Relaxed structures: amorphous SiO2/HfO2 with an oxide layer of 75% Ga and 25% Ho

Each slab has the added oxide between SiO2 below and HfO2 above. Learned potentials melted, quenched and relaxed it. DFT then relaxed only its middle, for up to 12 steps.

A slab (Ga6Hf24Ho2O108Si24), relaxed in r2SCAN:
164
Lattice="10.5 0 0 0 10.5 0 0 0 29" pbc="T T F"
O 2.996 5.014 5.201
O 5.246 6.572 5.541
O 5.366 3.873 5.602
Si 4.455 5.193 5.904
O 7.318 8.254 6.136
O 0.257 4.085 6.165
O 7.016 1.911 6.34
Si 1.819 4.564 6.268
O 10.146 8.079 6.49
Si 5.887 7.631 6.626
O 3.101 0.407 6.722
O 2.465 3.141 6.79
Si 5.922 2.995 6.862
O 1.563 6.036 6.932
O 4.772 8.794 6.879
Si 8.675 8.676 6.974
O 8.685 10.321 7.023
O 2.119 8.527 7.308
Si 8.118 1.306 7.374
Si 0.922 7.451 7.371
Si 3.167 1.871 7.47
O 9.255 2.443 7.485
Si 3.418 9.474 7.455
O 4.739 2.2 7.618
Si 10.026 3.853 7.619
O 4.248 5.209 7.562
O 6.521 4.073 7.953
O 9.201 5.213 8.019
O 6.17 6.789 8
O 8.483 7.932 8.399
Si 5.619 5.339 8.472
O 7.323 1.287 8.789
O 0.644 3.569 8.773
O 2.486 1.594 8.925
Si 9.276 6.598 8.918
O 0.328 7.123 8.864
O 3.622 9.763 9.058
Si 3.019 0.449 9.962
O 5.173 5.473 10.017
O 8.475 6.061 10.204
Si 7.652 0.964 10.328
Si 1.272 3.921 10.26
O 2.876 4.249 10.277
O 9.165 0.421 10.735
O 4.348 0.84 10.839
O 1.812 0.202 11.047
O 0.606 5.237 10.965
Si 4.191 4.738 11.086
O 6.954 10.168 11.078
O 7.343 2.303 11.164
O 0.981 2.67 11.236
O 8.94 8.279 11.321
O 5.074 3.486 11.558
Si 8.346 6.815 11.609
Si 8.449 9.76 11.701
Si 1.439 1.408 12.132
Si 6.356 2.869 12.277
O 6.944 6.695 12.347
Si 4.263 0.799 12.44
O 3.862 5.511 12.497
Si 0.445 5.718 12.524
O 9.286 5.965 12.678
O 2.919 1.642 12.817
O 1.102 7.144 12.895
O 5.541 1.661 13.141
O 4.355 9.85 13.134
O 0.371 1.249 13.336
O 7.16 3.752 13.319
O 8.543 9.929 13.276
O 0.864 4.554 13.524
Hf 7.336 5.648 14.023
Si 4.043 5.261 14.116
Ga 9.726 0.17 14.408
O 3.763 3.748 14.608
Ga 1.66 7.497 14.565
Ho 10.082 3.344 14.668
O 5.477 5.763 14.67
Si 3.968 9.752 14.737
Ga 4.707 2.251 14.88
O 2.63 8.923 14.928
O 2.932 6.091 15.004
O 8.817 1.651 15.124
O 7.925 7.296 15.121
O 3.784 0.766 15.253
O 8.829 4.976 15.311
O 5.185 9.147 15.66
O 0.023 9.692 15.697
O 0.613 6.633 15.903
Ga 6.871 8.473 15.963
O 6.067 2.451 16.062
Ga 7.487 1.186 16.335
Ga 9.276 6.548 16.253
O 7.889 9.88 16.398
O 0.791 3.554 16.518
Hf 1.911 5.171 16.589
O 6.354 7.682 17.619
Hf 9.987 9.701 17.574
O 3.623 4.442 17.673
O 9.029 7.738 17.665
O 8.818 1.169 17.82
O 6.263 0.876 17.89
O 3.733 1.132 17.942
O 9.036 4.267 17.947
O 6.206 4.485 17.928
O 3.705 7.661 17.881
Ho 4.886 9.629 18.027
Hf 5.234 2.648 18.119
O 0.782 0.77 18.235
Hf 10.179 2.658 18.246
Hf 5.138 6.16 18.262
O 1.546 5.808 18.489
O 0.953 8.677 18.497
Hf 2.412 1.035 19.35
Hf 2.369 7.776 19.327
O 1.294 2.906 19.439
Hf 7.736 4.466 19.42
Hf 7.796 7.824 19.367
Hf 7.573 0.754 19.485
Hf 2.607 4.382 19.518
O 6.564 2.631 19.615
O 6.453 9.504 19.586
O 6.454 6.246 19.722
O 9.003 9.657 19.725
O 3.361 9.649 19.763
O 3.845 2.744 19.865
O 3.781 6.077 19.925
O 9.078 2.622 19.959
O 8.942 6.159 19.968
O 7.83 0.913 21.549
O 7.844 7.901 21.545
O 2.579 0.913 21.56
O 2.581 4.391 21.558
O 7.831 4.39 21.55
O 2.593 7.901 21.555
O 5.119 7.901 21.743
O 10.371 7.9 21.746
O 5.108 0.903 21.755
O 10.361 0.903 21.756
O 5.109 4.396 21.755
O 10.361 4.396 21.756
Hf 9.244 2.649 22.039
Hf 3.992 2.65 22.046
Hf 4.005 6.149 22.037
Hf 9.257 6.148 22.032
Hf 9.257 9.65 22.031
Hf 4.004 9.651 22.039
Hf 1.334 0.901 23.146
Hf 6.587 0.902 23.138
Hf 1.336 4.396 23.145
Hf 6.587 4.396 23.139
Hf 1.342 7.898 23.139
Hf 6.594 7.899 23.131
O 2.63 2.652 23.527
O 7.881 2.651 23.518
O 2.638 6.149 23.509
O 7.889 6.148 23.501
O 2.638 9.652 23.511
O 7.889 9.653 23.5
O 0.186 2.649 23.569
O 5.439 2.651 23.567
O 0.197 6.152 23.563
O 5.449 6.154 23.559
O 0.197 9.646 23.562
O 5.45 9.648 23.561

A slab (Ga6Hf24Ho2O108Si24), relaxed in r2SCAN:
164
Lattice="10.5 0 0 0 10.5 0 0 0 29" pbc="T T F"
O 10.183 8.895 5.287
O 0.717 1.18 5.51
O 10.373 3.712 5.636
O 9.416 6.224 5.558
O 7.665 4.291 5.908
O 4.187 0.811 6.005
O 5.076 3.48 6.05
Si 0.645 10.102 5.982
Si 9.2 7.764 6.053
O 7.568 8.087 6.107
O 2.205 9.547 6.138
O 2.51 2.918 6.187
Si 9.216 4.729 6.212
Si 0.905 2.618 6.313
O 4.89 8.663 6.46
Si 3.995 2.358 6.579
O 5.842 6.102 6.617
Si 6.223 4.49 6.656
Si 3.746 9.859 6.678
Si 6.169 7.696 6.916
O 10.27 10.38 7.315
O 9.73 7.758 7.588
O 9.373 4.705 7.842
O 0.59 2.769 7.933
O 4.166 2.169 8.199
O 6.368 3.982 8.183
Si 9.988 9.17 8.329
O 3.679 10.112 8.299
O 6.127 0.39 8.48
O 6.428 7.874 8.539
Si 10.389 3.931 8.855
O 0.977 9.071 8.949
Si 4.596 0.791 8.961
O 8.571 9.499 9.006
O 7.945 1.808 9.119
Si 7.499 0.255 9.368
Si 7.474 3.36 9.37
O 1.091 4.635 9.601
O 5.78 5.847 9.744
O 9.052 3.762 9.903
Si 6.569 7.213 9.989
O 2.303 6.809 10.144
O 3.69 4.443 10.259
Si 1.428 8.203 10.264
O 8.109 6.999 10.424
O 4.404 0.987 10.523
Si 2.283 5.228 10.503
O 6.456 3.605 10.687
Si 5.225 4.743 10.761
O 7.167 0.004 10.916
O 0.024 7.855 10.945
O 2.351 9.148 11.175
O 5.835 7.901 11.273
O 2.312 2.146 11.645
Si 9.102 7.493 11.615
Si 3.811 1.462 11.946
O 1.847 4.866 12.063
O 5.032 5.527 12.18
O 8.528 8.782 12.385
Si 7.697 10.19 12.442
Si 1.673 3.27 12.609
O 9.41 6.275 12.602
Si 5.287 7.11 12.603
O 4.788 2.511 12.67
Si 2.949 9.17 12.67
O 3.616 0.124 12.852
O 8.654 0.898 12.897
O 0.079 3.359 12.955
O 3.914 7.904 12.987
Ho 8.293 2.914 13.366
O 6.411 10.087 13.412
O 1.742 9.147 13.741
O 6.297 7.01 13.841
Hf 0.08 5.34 13.904
O 2.518 3.204 13.973
O 6.447 3.929 14.418
Ga 4.815 3.001 14.471
O 8.796 4.797 14.594
Ga 7.108 5.679 14.75
O 0.884 6.91 14.777
Si 1.081 8.467 15.045
Ga 6.13 10.432 15.163
O 4.721 1.236 15.273
O 8.723 2.233 15.339
O 10.16 9.172 15.429
O 1.595 0.952 15.601
O 0.578 4.297 15.623
Hf 9.836 0.74 15.937
Hf 1.962 2.952 15.909
O 7.867 10.131 15.866
Ga 3.292 0.021 15.971
O 3.967 3.765 15.95
O 7.939 6.667 16.104
O 4.881 9.414 16.185
O 2.061 8.866 16.319
Ho 9.089 3.942 16.766
Hf 8.441 8.398 16.758
O 10.488 2.306 17.242
Ga 4.554 4.141 17.701
O 6.104 5.192 17.729
O 2.578 2.728 17.803
O 9.976 10.489 17.833
O 3.166 0.016 17.923
O 6.452 0.671 17.859
O 9.99 7.963 17.989
O 10.423 5.025 18.132
O 3.014 5.219 18.087
O 6.989 8.329 18.193
Hf 1.195 9.404 18.182
Hf 5.27 9.626 18.193
Ga 1.493 4.145 18.678
O 8.347 2.82 18.771
O 4.854 2.784 19.02
O 4.651 7.864 19.009
Hf 6.425 6.51 19.162
Hf 9.983 1.594 19.282
O 1.578 7.901 19.343
Hf 3.089 1.564 19.395
Hf 6.727 1.773 19.41
Hf 10.206 6.553 19.389
Hf 3.182 6.632 19.51
O 1.318 0.21 19.766
O 1.199 2.723 19.812
O 8.307 5.962 19.772
O 4.82 0.29 19.909
O 8.34 0.529 19.983
O 1.4 5.509 20.034
O 4.847 5.53 20.015
O 3.084 1.516 21.564
O 6.584 1.513 21.565
O 10.09 1.518 21.566
O 3.083 6.765 21.563
O 6.587 6.762 21.561
O 10.095 6.768 21.564
O 3.081 4.238 21.761
O 6.583 4.235 21.758
O 10.084 4.238 21.758
O 3.085 9.488 21.764
O 6.584 9.486 21.758
O 10.086 9.488 21.763
Hf 4.834 0.102 22.049
Hf 8.334 0.1 22.05
Hf 1.333 5.355 22.047
Hf 4.832 5.35 22.043
Hf 8.333 5.35 22.045
Hf 1.335 0.103 22.051
Hf 3.08 2.765 23.15
Hf 6.581 2.764 23.149
Hf 3.085 8.014 23.15
Hf 6.584 8.012 23.148
Hf 10.084 2.767 23.15
Hf 10.087 8.016 23.152
O 1.334 1.474 23.523
O 4.832 1.469 23.523
O 8.33 1.469 23.521
O 1.334 6.722 23.523
O 4.835 6.717 23.517
O 8.335 6.719 23.517
O 1.33 3.916 23.576
O 4.832 3.91 23.571
O 8.332 3.911 23.572
O 1.336 9.164 23.58
O 4.836 9.159 23.575
O 8.332 9.16 23.576

A slab (Ga6Hf24Ho2O108Si24), relaxed in r2SCAN:
164
Lattice="10.5 0 0 0 10.5 0 0 0 29" pbc="T T F"
O 1.71 0.561 5.303
O 2.025 3.406 5.43
O 8.828 3.955 5.741
O 2.77 6.049 5.692
O 9.518 6.581 5.682
O 4.935 7.755 5.805
O 2.35 8.626 5.81
O 10.242 9.147 5.776
Si 1.447 2 6.023
O 10.325 1.927 6.146
Si 1.227 9.735 6.146
O 7.623 1.511 6.251
Si 3.375 7.465 6.261
Si 2.111 4.739 6.406
O 7.717 8.217 6.357
Si 8.882 2.516 6.518
Si 9.522 5.212 6.525
Si 9.323 7.994 6.465
Si 6.15 8.318 6.777
O 0.576 4.932 6.904
O 5.924 9.937 6.869
Si 6.875 0.625 7.417
O 2.175 1.933 7.481
O 3.033 4.495 7.702
O 1.116 10.161 7.735
O 8.635 5.38 7.892
O 3.365 7.484 7.886
O 9.944 7.774 7.971
O 8.842 2.826 8.116
O 5.944 7.46 8.157
O 8.086 10.448 8.262
O 5.98 1.523 8.409
Si 1.67 0.915 8.633
Si 8.258 4.146 8.868
Si 4.543 7.228 8.975
O 6.67 3.954 9.091
O 0.205 1.36 9.21
Si 3.402 4.463 9.27
Si 9.293 0.482 9.353
Si 10.444 8.178 9.465
Si 5.796 2.655 9.559
O 4.258 3.131 9.62
O 4.346 5.756 9.605
O 2.701 0.216 9.678
O 1.544 8.267 9.703
O 9.801 9.576 9.918
O 4.165 8.41 10.06
O 9.012 4.292 10.236
O 2.039 4.391 10.161
Si 2.736 9.179 10.336
O 8.571 1.318 10.511
O 9.89 7.1 10.542
O 6.243 2.152 11.06
Si 7.695 1.823 11.745
Si 1.649 4.361 11.74
Si 9.043 4.486 11.82
O 2.492 9.344 11.931
Si 9.24 7.263 12.016
O 0.11 4.64 12.134
O 8.371 8.646 12.09
O 1.818 2.824 12.329
O 8.354 5.895 12.254
O 8.291 3.179 12.443
O 2.599 5.435 12.467
O 7.754 0.636 12.869
O 10.353 10.285 13.048
Si 8.778 9.869 13.094
O 10.327 7.389 13.214
Hf 1.653 9.703 13.648
Si 2.024 2.581 13.906
Ga 3.241 5.378 14.125
O 5.797 8.959 14.129
O 2.402 1.014 14.261
O 3.373 3.477 14.306
O 8.524 9.224 14.604
O 4.739 6.278 14.674
O 3.239 8.426 14.754
Ga 9.719 7.753 14.913
Si 4.826 7.928 14.87
O 0.929 3.109 14.977
O 0.767 8.746 15.29
O 2.039 5.856 15.511
Hf 6.824 9.72 15.775
Ho 4.151 2.225 15.944
O 5.802 3.51 15.991
O 9.1 6.536 16.028
O 8.196 1.025 16.08
Ga 1.501 4.225 16.299
O 5.472 0.544 16.388
Ga 7.326 2.603 16.428
Hf 2.12 7.796 16.437
O 5.481 7.986 16.377
Ho 5.409 5.655 17.139
O 3.093 3.771 17.221
O 7.965 4.049 17.426
O 2.889 9.265 17.571
O 7.617 9.354 17.564
O 0.39 4.629 17.73
O 0.616 7.185 17.812
O 0.191 1.819 17.943
Hf 9.005 5.822 17.867
O 3.384 6.664 17.869
O 0.131 9.843 17.862
O 3.656 1.437 18.021
Hf 8.947 0.531 18.145
O 7.132 6.59 18.069
O 7.04 1.718 18.187
Hf 1.801 0.457 18.373
Ga 5.415 0.715 18.382
Ga 1.816 5.854 18.655
O 5.391 4.268 18.917
O 5.375 9.573 19.149
Hf 3.664 3.168 19.323
Hf 7.134 8.262 19.28
Hf 0.146 3.24 19.409
Hf 7.235 3.354 19.419
Hf 3.692 8.318 19.37
Hf 0.11 8.526 19.434
O 8.987 4.465 19.624
O 9.042 7.127 19.641
O 2.006 4.38 19.697
O 8.838 9.659 19.672
O 8.935 1.911 19.811
O 1.899 9.688 19.843
O 1.899 1.898 19.857
O 5.312 1.915 19.925
O 1.905 7.181 19.949
O 5.344 7.21 19.879
O 0.146 3.057 21.511
O 3.652 3.053 21.517
O 7.153 3.061 21.523
O 0.152 8.303 21.508
O 3.661 8.302 21.513
O 7.168 8.309 21.517
O 0.154 0.53 21.701
O 3.66 0.526 21.705
O 7.158 0.53 21.712
O 0.156 5.775 21.709
O 3.658 5.774 21.713
O 7.157 5.781 21.72
Hf 1.905 1.642 21.99
Hf 5.408 1.645 22.003
Hf 8.905 1.649 21.997
Hf 1.907 6.888 21.994
Hf 5.408 6.893 22.002
Hf 8.91 6.896 21.998
Hf 0.153 4.305 23.101
Hf 3.653 4.304 23.105
Hf 7.155 4.311 23.109
Hf 0.158 9.557 23.091
Hf 3.659 9.556 23.095
Hf 7.163 9.558 23.101
O 1.909 0.202 23.516
O 5.408 0.202 23.525
O 8.91 0.208 23.523
O 1.898 3.008 23.466
O 5.401 3.011 23.479
O 8.906 3.015 23.475
O 1.905 5.451 23.529
O 5.402 5.454 23.533
O 8.907 5.459 23.53
O 1.907 8.26 23.461
O 5.413 8.261 23.471
O 8.917 8.265 23.474

A slab (Ga6Hf24Ho2O108Si24), relaxed in r2SCAN:
164
Lattice="10.5 0 0 0 10.5 0 0 0 29" pbc="T T F"
O 8.546 9.016 5.263
O 9.991 1.163 5.46
O 8.214 6.169 5.492
O 1.482 3.083 5.888
O 9.409 3.753 5.905
Si 7.879 7.685 6.026
Si 9.007 10.452 6.014
O 6.736 4.058 6.088
O 7.59 0.715 6.231
Si 10.462 2.546 6.249
O 2.165 5.665 6.171
O 6.249 7.796 6.181
Si 8.198 4.75 6.335
O 4.088 3.887 6.508
O 3.49 7.952 6.475
Si 2.477 4.132 6.656
O 5.176 10.099 6.697
Si 4.969 8.501 6.919
Si 5.566 3.624 7.137
Si 2.273 7.023 7.069
O 0.841 7.789 7.119
Si 6.334 0.602 7.249
O 9.816 9.944 7.339
O 5.664 2.043 7.449
O 8.616 7.689 7.464
O 10.492 2.224 7.831
Si 10.016 8.405 7.84
O 8.33 4.993 7.952
O 2.137 4.033 8.241
O 5.89 4.426 8.536
O 4.992 8.235 8.508
O 6.987 0.029 8.614
O 2.608 6.528 8.595
Si 7.31 4.896 9.216
Si 0.064 1.456 9.283
O 1.204 0.319 9.415
Si 1.983 5.202 9.373
O 9.966 8.079 9.409
O 0.365 5.438 9.592
O 9.196 0.747 9.72
O 7.59 6.409 9.835
Si 4.447 8.787 9.943
Si 7.806 0.007 9.994
Ga 9.836 4.093 10.062
O 2.824 8.914 10.068
O 8.071 3.841 10.193
O 4.901 10.345 10.201
Si 8.623 7.594 10.259
O 0.359 2.621 10.408
O 7.791 8.959 10.412
O 2.645 4.646 10.707
Si 1.76 9.956 10.675
O 5.21 2.503 11.053
O 4.947 7.748 11.055
O 7.102 0.768 11.228
Si 5.501 0.906 11.291
O 5.653 5.225 11.534
O 2.471 0.626 11.637
O 0.633 9.209 11.564
O 9.267 7.248 11.7
Ho 2.478 3.072 12.092
Si 5.514 3.714 12.2
Si 5.061 6.608 12.191
O 1.246 6.699 12.296
Si 0.123 7.848 12.332
O 4.856 0.454 12.708
O 3.669 6.202 12.855
O 6.879 3.523 13.029
Si 3.297 0.214 13.053
O 4.21 3.583 13.089
Si 2.198 6.002 13.418
O 5.968 7.234 13.38
O 2.83 9.259 13.453
O 1.627 4.449 13.654
O 10.416 8.193 13.912
O 2.754 1.406 14.021
O 9.451 5.279 14.214
Hf 7.771 3.979 14.707
Si 6.373 8.017 14.744
O 2.138 6.756 14.846
O 7.965 8.091 14.82
O 9.409 2.754 14.867
Ga 0.304 4.176 15.045
Hf 1.584 8.675 14.98
O 5.733 9.5 15.056
Hf 9.342 6.863 15.556
O 0.658 0.116 15.702
Ga 2.308 1.143 15.759
O 7.577 5.639 15.845
O 6.665 2.902 15.965
Ga 9.921 1.451 16.052
O 5.689 7.334 16.111
O 3.021 9.771 16.146
O 1.074 2.636 16.169
O 0.129 5.275 16.519
O 0.595 8.022 16.581
Hf 4.978 9.29 16.864
O 8.623 1.322 17.389
O 2.883 1.296 17.547
O 8.549 7.394 17.493
Hf 6.794 6.346 17.637
Hf 6.741 2.392 17.816
O 3.269 7.958 17.752
O 5.509 0.538 17.89
Ho 1.551 6.341 17.852
O 2.702 4.412 17.963
Hf 1.828 9.662 18.029
O 7.503 4.368 18.057
Hf 1.608 2.789 18.214
O 5.902 8.261 18.435
O 0.612 0.682 18.548
O 5.183 5.805 18.86
O 5.105 2.866 18.967
O 10.356 3.024 19.098
O 0.735 8.437 19.085
Ga 4.119 1.185 19.198
O 10.378 5.956 19.188
Hf 9.326 1 19.321
Hf 9.358 7.81 19.31
Ga 4.03 4.396 19.364
Hf 9.02 4.506 19.356
Hf 4.294 7.579 19.405
O 3.233 9.875 19.531
O 8.496 9.691 19.701
O 2.767 2.52 19.849
O 7.942 2.498 19.759
O 2.848 6.177 19.844
O 7.912 6.292 19.809
O 4.033 0.914 21.431
O 9.285 0.916 21.44
O 4.031 4.418 21.433
O 9.282 4.419 21.44
O 4.033 7.917 21.432
O 9.284 7.915 21.439
O 1.505 0.921 21.631
O 6.757 0.923 21.631
O 1.503 4.421 21.628
O 6.756 4.422 21.631
O 1.506 7.92 21.63
O 6.758 7.922 21.633
Hf 2.619 2.672 21.916
Hf 7.871 2.672 21.923
Hf 2.62 6.171 21.916
Hf 7.872 6.172 21.925
Hf 2.621 9.671 21.917
Hf 7.873 9.672 21.924
Hf 0.037 0.92 23.023
Hf 5.284 0.92 23.017
Hf 0.037 4.42 23.022
Hf 5.284 4.421 23.017
Hf 0.036 7.92 23.022
Hf 5.284 7.921 23.018
O 1.182 2.672 23.444
O 3.989 2.669 23.387
O 6.43 2.671 23.445
O 9.241 2.672 23.396
O 1.184 6.17 23.443
O 3.991 6.172 23.388
O 6.431 6.171 23.445
O 9.242 6.173 23.398
O 1.183 9.672 23.443
O 3.991 9.669 23.389
O 6.431 9.673 23.444
O 9.243 9.668 23.397

A slab (Ga6Hf24Ho2O108Si24), relaxed in r2SCAN:
164
Lattice="10.5 0 0 0 10.5 0 0 0 29" pbc="T T F"
O 1.194 2.421 5.288
O 9.444 0.815 5.648
O 3.773 2.955 5.713
O 1.853 4.984 5.671
O 1.628 7.661 5.766
O 5.391 8.342 5.922
O 7.312 9.922 5.947
Si 2.246 3.444 6.006
O 3.962 6.274 5.992
O 5.031 0.62 6.062
Si 0.433 1.247 6.11
O 1.341 10.381 6.067
O 9.752 8.802 6.236
Si 2.404 6.354 6.361
O 6.418 5.698 6.493
Si 0.856 8.887 6.504
Si 5.823 9.786 6.536
Si 8.786 10.09 6.499
Si 4.861 2.137 6.62
O 6.269 3.005 6.632
Si 5.295 6.881 6.636
Si 6.443 4.4 7.485
O 0.125 1.775 7.613
O 2.088 3.343 7.605
O 2.34 6.485 7.99
O 1.108 8.76 8.102
O 8.699 10.322 8.115
O 4.353 1.982 8.171
O 5.27 7.155 8.238
O 5.719 9.681 8.164
O 5.158 4.375 8.481
O 7.704 4.504 8.516
Si 0.986 2.712 8.593
Si 1.553 7.498 9.003
Si 5.941 8.342 9.093
O 0.121 3.906 9.241
Si 4.548 3.128 9.321
O 7.511 8.343 9.425
O 1.513 1.588 9.634
O 0.369 6.624 9.624
Si 8.265 9.791 9.572
O 3.338 3.735 10.214
Si 7.862 4.492 10.154
O 2.509 8.021 10.217
O 7.319 0.369 10.35
Si 0.154 5.159 10.265
O 5.497 2.372 10.374
O 5.109 8.634 10.446
O 9.525 9.472 10.517
O 7.966 2.939 10.663
O 9.156 5.21 10.796
O 6.682 5.355 10.812
O 3.237 10.492 10.853
Si 1.946 0.954 11.049
Si 6.863 1.796 10.991
Si 3.606 8.903 11.032
O 1.26 4.791 11.359
Si 2.512 3.797 11.623
O 0.879 0.064 11.877
O 2.113 2.262 11.971
Si 10.055 9.657 12.018
Si 6.514 5.917 12.355
O 4.904 6.034 12.407
O 6.613 1.6 12.583
O 3.858 8.585 12.597
O 7.066 7.401 12.699
O 10.303 8.274 12.789
O 8.977 0.005 12.914
O 3.137 4.315 12.998
Ho 5.949 9.092 13.343
O 7.056 4.745 13.373
O 1.766 6.696 13.548
Ga 6.909 2.995 13.771
Hf 3.715 6.587 13.8
Si 0.773 7.856 14.045
Si 8.947 0.643 14.395
O 2.991 1.736 14.441
O 8.539 2.248 14.448
O 1.608 9.185 14.422
Ga 2.745 3.588 14.66
Ga 1.78 0.41 14.843
O 5.046 7.801 14.813
O 10.457 0.921 15.049
O 5.168 10.393 15.1
O 5.71 2.878 15.174
O 3.824 5.148 15.214
O 1.056 3.87 15.342
O 10.444 7.165 15.286
O 7.974 10.238 15.322
Ga 4.45 1.486 15.781
Ga 0.402 5.515 15.837
O 9.244 4.662 16.124
Hf 9.776 2.686 16.21
Ga 5.002 4.234 16.236
Hf 4.247 8.972 16.277
O 2.845 0.09 16.389
O 2.899 7.484 16.363
O 3.544 3.062 16.606
Hf 7.276 0.162 17.227
O 8.379 1.796 17.171
O 0.823 1.946 17.439
Ho 7.972 5.872 17.392
O 5.534 1.319 17.513
O 5.889 5.192 17.485
O 5.856 8.898 17.523
O 1.174 5.43 17.684
O 0.761 8.886 17.833
Hf 1.753 0.194 18.215
Hf 2.124 3.384 18.209
Hf 2.152 7.367 18.167
O 3.316 9.206 18.497
O 8.439 9.808 18.552
O 8.702 4.506 18.749
O 9.222 7.045 18.661
O 2.993 1.579 18.981
O 3.789 3.934 19.106
O 3.831 6.833 19.158
Hf 4.952 1.919 19.401
Hf 5.075 8.657 19.416
Hf 9.922 8.828 19.384
Hf 5.184 5.293 19.453
Hf 10.247 5.348 19.481
O 1.003 3.764 19.817
O 5.792 0.058 19.862
O 6.132 3.493 19.917
O 6.277 7.046 19.868
O 0.929 7.116 19.906
O 0.779 10.383 19.903
O 10.147 5.305 21.55
O 10.148 8.805 21.549
O 4.899 1.802 21.553
O 10.149 1.803 21.551
O 4.897 5.305 21.551
O 4.897 8.802 21.55
O 2.177 1.796 21.747
O 7.426 1.797 21.748
O 2.176 5.295 21.747
O 7.426 5.295 21.749
O 2.176 8.796 21.747
O 7.426 8.796 21.746
Hf 1.063 0.046 22.036
Hf 6.313 0.045 22.035
Hf 1.063 3.546 22.035
Hf 6.314 3.547 22.036
Hf 1.064 7.046 22.033
Hf 6.313 7.046 22.035
Hf 3.649 1.795 23.137
Hf 8.9 1.796 23.137
Hf 3.648 5.295 23.136
Hf 8.9 5.296 23.135
Hf 3.649 8.794 23.135
Hf 8.899 8.796 23.136
O 4.945 0.048 23.507
O 10.195 0.051 23.509
O 4.944 3.55 23.508
O 10.195 3.551 23.505
O 4.944 7.05 23.508
O 10.195 7.051 23.506
O 2.504 0.045 23.561
O 7.754 0.046 23.56
O 2.503 3.545 23.561
O 7.754 3.546 23.564
O 2.504 7.044 23.559
O 7.755 7.046 23.561

A slab (Ga6Hf24Ho2O108Si24), relaxed in r2SCAN:
164
Lattice="10.5 0 0 0 10.5 0 0 0 29" pbc="T T F"
O 4.05 3.231 5.414
O 6.595 4.036 5.486
O 1.349 4.02 5.666
O 7.47 6.649 5.677
O 6.12 1.372 5.823
O 5.039 7.69 5.832
O 3.249 5.728 5.897
Si 5.555 2.891 5.999
O 6.96 9.418 6.034
Si 2.902 4.169 6.146
O 9.084 4.483 6.085
Si 7.578 5.099 6.251
Si 6.583 7.89 6.313
O 8.576 0.774 6.505
Si 0.034 3.964 6.651
Si 3.808 7.034 6.661
Si 7.029 0.372 6.76
O 2.605 8.134 6.771
O 0.008 2.388 7.039
O 0.534 10.145 7.003
Si 9.966 0.881 7.315
O 5.448 2.96 7.605
O 2.979 3.756 7.738
Si 1.488 8.949 7.656
O 0.316 5.029 7.842
O 6.995 5.216 7.786
O 6.71 7.757 7.938
O 4.504 6.445 8.035
O 0.514 7.755 8.212
O 6.599 0.377 8.384
Si 6.077 6.374 8.505
Si 4.164 3.02 8.562
O 2.411 9.719 8.742
O 9.461 0.794 8.845
Si 0.559 6.25 8.853
O 3.743 1.508 8.97
Si 7.864 0.923 9.4
O 1.973 6.15 9.64
Si 3.047 0.269 9.762
O 8.048 2.498 9.864
O 4.651 3.802 9.929
O 9.813 6.229 9.905
O 5.922 6.146 10.081
O 1.82 0.635 10.722
O 4.135 10.018 10.721
O 7.412 0.229 10.786
Si 5.066 5.033 10.928
Si 8.934 2.614 11.25
Si 2.297 6.378 11.228
O 9.67 4.014 11.351
Si 9.828 5.613 11.4
O 10.08 1.509 11.482
O 2.754 7.925 11.479
O 3.638 5.52 11.565
O 0.876 5.871 11.907
Si 0.906 0.784 12.04
Si 3.859 9.022 11.957
O 6.103 4.789 12.159
Si 7.078 0.853 12.267
O 8.55 6.12 12.257
O 7.862 2.302 12.436
O 5.256 8.415 12.527
O 5.559 1.047 12.692
O 1.846 1.784 12.949
O 0.558 9.973 12.926
Si 7.264 5.5 13.1
O 7.884 10.325 13.218
O 3.256 9.729 13.338
Ho 3.903 1.414 13.919
O 2.017 6.769 13.885
O 6.622 6.758 13.92
Si 5.695 8.039 14.047
O 7.752 4.482 14.204
O 3.176 3.635 14.292
Ga 2.51 8.377 14.428
Ga 1.908 5.106 14.48
Ga 1.21 2.424 14.555
O 0.391 4.06 14.712
Ga 0.057 10.07 14.704
Si 7.753 10.137 14.806
O 10.213 1.387 14.879
O 4.315 7.726 14.923
O 6.414 9.179 14.976
Ho 8.836 3.086 15.215
O 9.028 9.33 15.336
O 7.512 1.112 15.513
O 1.377 9.1 15.69
O 2.296 1.602 15.782
O 4.97 1.946 15.801
Ga 4.05 3.584 15.967
O 5.277 4.959 16.168
O 2.602 5.27 16.223
Ga 4.161 6.463 16.272
Hf 6.292 1.273 17.201
O 8.477 3.945 17.227
O 5.549 7.003 17.527
O 5.353 10.013 17.459
O 3.064 7.307 17.586
Hf 1.875 1.587 17.724
O 3.277 3.31 17.705
Hf 6.748 5.165 17.735
O 0.519 6.785 17.666
O 8.041 6.919 17.687
O 2.818 10.281 17.737
Hf 1.5 8.696 17.844
O 7.834 10.333 17.771
O 6.149 3.192 17.942
O 0.305 0.334 17.981
O 0.571 3.201 17.991
Hf 1.548 5.059 18.054
Hf 6.771 8.588 18.053
Hf 9.288 3.556 19.07
Hf 9.482 6.882 19.114
O 5.405 1.354 19.243
Hf 4.203 6.923 19.247
O 0.017 8.658 19.231
Hf 4.173 10.245 19.201
Hf 9.265 10.357 19.154
Hf 4.539 3.202 19.277
O 5.309 5.155 19.251
O 0.023 5.146 19.467
O 2.856 1.637 19.626
O 8.532 1.725 19.588
O 7.981 5.089 19.581
O 2.771 5.291 19.598
O 5.398 8.576 19.567
O 2.759 8.597 19.676
O 8.066 8.608 19.663
O 3.991 3.389 21.31
O 9.241 3.39 21.305
O 3.989 6.887 21.304
O 9.238 6.889 21.299
O 3.994 10.393 21.31
O 9.242 10.394 21.303
O 1.461 3.39 21.504
O 6.71 3.388 21.503
O 1.457 6.89 21.493
O 6.709 6.889 21.493
O 1.464 10.392 21.504
O 6.711 10.388 21.5
Hf 2.578 1.642 21.794
Hf 7.827 1.639 21.787
Hf 2.575 5.142 21.788
Hf 7.825 5.139 21.782
Hf 2.575 8.639 21.785
Hf 7.825 8.639 21.78
Hf 5.239 3.388 22.895
Hf 10.486 3.39 22.893
Hf 5.238 6.887 22.888
Hf 10.486 6.889 22.885
Hf 5.239 10.386 22.895
Hf 10.488 10.389 22.891
O 1.132 1.64 23.318
O 3.941 1.642 23.274
O 6.383 1.636 23.314
O 9.189 1.642 23.265
O 1.13 5.142 23.312
O 3.939 5.142 23.265
O 6.383 5.14 23.31
O 9.188 5.145 23.261
O 1.133 8.637 23.31
O 3.941 8.638 23.26
O 6.384 8.635 23.31
O 9.19 8.64 23.255
